Computed properties of CsRbNaP (P63mc)

This crystal was modelled from Rb2NaP (P63/mmc; itself a constructed crystal) by replacing 50% of the Rb by Cs in an ordered pattern.

Structure relaxed by r2SCAN in our DFT code. Also run on that structure: G0W0@PBE (VASP). Relaxed separately: PBEsol (our DFT code).

Computing times, on virtual CPUs of a shared AMD EPYC server
Method | k-points | One run
r2SCAN (our DFT code) | 6×6×2 | 33 s on 1 CPU
r2SCAN (GPAW) | 6×6×2 | not given
PBEsol (our DFT code) | 6×6×2 | 18 s on 1 CPU
rSCAN (GPAW) | 6×6×2 | not given
HSE06 (our DFT code) | 6×6×2 | 59 s on 2 CPUs
G0W0@PBE (VASP) | 3×3×1 | not given
evGW0@r2SCAN (VASP) | 3×3×1 | not given
One run is the wall time to compute the 8-atom cell from scratch, at fixed geometry with those k-points, plus any analysis of its bands, orbitals and charges, which differs between methods.

The G0W0@PBE gap is rough, as its basis and k-mesh aren't fully converged. The formation energy's elemental references include orthorhombic P.

data_CsRbNaP
_symmetry_space_group_name_H-M 'P63mc'
_symmetry_Int_Tables_number 186
_cell_length_a 5.285
_cell_length_b 5.285
_cell_length_c 12.083
_cell_angle_alpha 90
_cell_angle_beta 90
_cell_angle_gamma 120
loop_
_atom_site_label
_atom_site_fract_x
_atom_site_fract_y
_atom_site_fract_z
Na1 0 0 0.2546
P1 0.3333 0.6667 0.2552
Cs1 0.6667 0.3333 0.089
Rb1 0.6667 0.3333 0.4013

Method | Band gap (eV) | Formation energy (eV/atom) | Volume per atom (Å³) | Bulk modulus (GPa)
r2SCAN | 0.71 | −0.352 | 36.54 | n/a
G0W0@PBE | 0.87 | n/a | n/a | n/a
PBEsol | 0.41 | −0.243 | 35.16 | 12

In r2SCAN the gap is direct; the valence edge is mainly P p. The self-consistent evGW0@r2SCAN in the program VASP gives a band gap of 1.07 eV. The hybrid ωB97X in the program VASP has no result, as it failed a test of convergence.

At 0 K, r2SCAN finds no imaginary vibration at the zone centre, though the machine-learned potential SevenNet-l3i5 finds a vibration that is very soft or unstable. Its r2SCAN energy of mixing from Rb2NaP and Cs2NaP in the P63/mmc structure is +7 meV/atom.